Relaxed structures: Fm-3m TaC(100) on P6/mmm HfB2(0001)

5 cells of TaC(100) on 6 of HfB2(0001), with [011] along [11-20]; the film is strained by +3.3% and −0.6% in the plane and −0.2% along its normal. The learned potential PET-MAD placed the film on the substrate, for up to three pairs of terminations. DFT then relaxed up to 6 Å on each side of the interface, with the rest of the substrate held and the rest of the film rigid, and the same atoms of each slab alone.

The interface (48 B, 30 C, 24 Hf and 30 Ta atoms), relaxed in r2SCAN+rVV10:
132
Lattice="3.1328 0 0 0 16.2784 0 0 0 40.32" pbc="T T F"
B 1.568 0.901 7.434
B 0.004 1.806 7.434
B 0.001 3.614 7.434
B 1.57 4.519 7.434
B 1.568 6.327 7.434
B 0.004 7.232 7.434
B 0.001 9.04 7.434
B 1.57 9.945 7.434
B 1.568 11.754 7.434
B 0.004 12.658 7.434
B 0.001 14.467 7.434
B 1.57 15.371 7.434
Hf 1.566 2.711 9.038
Hf 3.132 5.424 9.038
Hf 1.566 8.137 9.038
Hf 3.132 10.85 9.038
Hf 1.566 13.563 9.038
Hf 3.132 16.276 9.038
B 1.567 0.902 10.785
B 0 1.806 10.786
B 0.001 3.616 10.785
B 1.567 4.52 10.786
B 1.567 6.329 10.785
B 0 7.233 10.786
B 0.001 9.042 10.785
B 1.567 9.946 10.786
B 1.567 11.755 10.785
B 0 12.659 10.786
B 0.001 14.468 10.785
B 1.567 15.372 10.786
Hf 0 0 12.506
Hf 1.566 2.713 12.506
Hf 0 5.426 12.506
Hf 1.566 8.139 12.506
Hf 0 10.852 12.506
Hf 1.566 13.565 12.506
B 1.566 0.904 14.244
B 0 1.809 14.244
B 0 3.617 14.244
B 1.566 4.522 14.244
B 1.566 6.33 14.244
B 0 7.235 14.244
B 0 9.043 14.244
B 1.566 9.948 14.244
B 1.566 11.757 14.244
B 0 12.661 14.244
B 0 14.47 14.244
B 1.566 15.374 14.244
Hf 0 0 15.923
Hf 1.566 2.727 15.954
Hf 0 5.428 15.999
Hf 1.567 8.139 16.016
Hf 0 10.851 15.999
Hf 1.566 13.552 15.954
B 1.566 0.892 17.617
B 0 1.793 17.63
B 0 14.486 17.63
B 1.566 15.387 17.617
B 0 3.59 17.734
B 0 12.688 17.734
B 1.567 4.489 17.761
B 1.567 6.307 17.788
B 0 7.21 17.803
B 0 9.069 17.803
B 1.567 9.972 17.788
B 1.567 11.79 17.761
Hf 0 0 19.306
Hf 1.566 2.498 19.377
Hf 1.566 13.781 19.377
Hf 0 5.307 19.547
Hf 1.567 8.139 19.484
Hf 0 10.971 19.547
C 0.001 1.674 21.234
C 0.001 14.605 21.234
C 0.001 8.14 21.515
Ta 1.567 0.001 21.791
C 0.001 4.973 21.835
C 0.001 11.306 21.835
Ta 1.568 3.414 21.971
Ta 1.568 6.532 22.008
Ta 1.568 9.747 22.008
Ta 1.568 12.866 21.971
C 1.568 0.001 23.963
Ta 0.001 1.611 23.969
Ta 0.001 14.669 23.969
C 1.568 3.262 24.055
Ta 0.001 4.916 24.097
C 1.568 6.525 24.101
Ta 0.001 8.14 24.072
C 1.568 9.755 24.101
Ta 0.001 11.363 24.097
C 1.568 13.018 24.055
Ta 1.568 0.001 26.166
C 0.001 1.621 26.207
Ta 1.568 3.253 26.225
Ta 1.568 13.027 26.225
C 0.001 14.658 26.207
C 0.001 4.877 26.287
Ta 1.568 6.493 26.263
C 0.001 8.14 26.269
Ta 1.568 9.786 26.263
C 0.001 11.402 26.287
C 1.568 0.001 28.462
Ta 0.001 1.629 28.462
C 1.568 3.256 28.462
Ta 0.001 4.884 28.462
C 1.568 6.512 28.462
Ta 0.001 8.14 28.462
C 1.568 9.768 28.462
Ta 0.001 11.396 28.462
C 1.568 13.023 28.462
Ta 0.001 14.651 28.462
Ta 1.569 -0.001 30.628
Ta 1.569 3.255 30.628
Ta 1.569 6.511 30.628
Ta 1.569 9.766 30.628
Ta 1.569 13.022 30.628
C 0.003 1.628 30.702
C 0.003 4.884 30.702
C 0.003 8.139 30.702
C 0.003 11.395 30.702
C 0.003 14.651 30.702
Ta 0.006 1.631 32.753
Ta 0.006 4.886 32.753
Ta 0.006 8.142 32.753
Ta 0.006 11.398 32.753
Ta 0.006 14.653 32.753
C 1.572 0.001 32.964
C 1.572 3.256 32.964
C 1.572 6.512 32.964
C 1.572 9.768 32.964
C 1.572 13.023 32.964

The strained slab of Fm-3m TaC(100) alone (30 C and 30 Ta atoms), relaxed in r2SCAN+rVV10:
60
Lattice="3.1328 0 0 0 16.2784 0 0 0 25.6" pbc="T T F"
C 0.003 1.627 7.199
C 0.003 4.883 7.199
C 0.003 8.139 7.199
C 0.003 11.395 7.199
C 0.003 14.65 7.199
Ta 1.569 -0.001 7.393
Ta 1.569 3.255 7.393
Ta 1.569 6.511 7.393
Ta 1.569 9.767 7.393
Ta 1.569 13.022 7.393
C 1.569 -0.001 9.454
Ta 0.003 1.627 9.513
C 1.569 3.255 9.454
Ta 0.003 4.883 9.513
C 1.569 6.511 9.454
Ta 0.003 8.139 9.513
C 1.569 9.766 9.454
Ta 0.003 11.394 9.513
C 1.569 13.022 9.454
Ta 0.003 14.65 9.513
Ta 1.569 0.003 11.657
C 0.003 1.631 11.709
Ta 1.569 3.259 11.657
C 0.003 4.886 11.709
Ta 1.569 6.514 11.657
C 0.003 8.142 11.709
Ta 1.569 9.77 11.657
C 0.003 11.398 11.709
Ta 1.569 13.026 11.657
C 0.003 14.653 11.709
C 1.569 0 13.905
Ta 0.003 1.628 13.905
C 1.569 3.256 13.905
Ta 0.003 4.883 13.905
C 1.569 6.511 13.905
Ta 0.003 8.139 13.905
C 1.569 9.767 13.905
Ta 0.003 11.395 13.905
C 1.569 13.023 13.905
Ta 0.003 14.65 13.905
Ta 1.57 -0.001 16.071
C 0.005 1.627 16.145
Ta 1.57 3.254 16.071
C 0.005 4.883 16.145
Ta 1.57 6.51 16.071
C 0.005 8.139 16.145
Ta 1.57 9.765 16.071
C 0.005 11.394 16.145
Ta 1.57 13.021 16.071
C 0.005 14.65 16.145
Ta 0.007 1.63 18.195
Ta 0.007 4.886 18.195
Ta 0.007 8.141 18.195
Ta 0.007 11.397 18.195
Ta 0.007 14.653 18.195
C 1.574 0 18.407
C 1.574 3.256 18.407
C 1.574 6.511 18.407
C 1.574 9.767 18.407
C 1.574 13.023 18.407
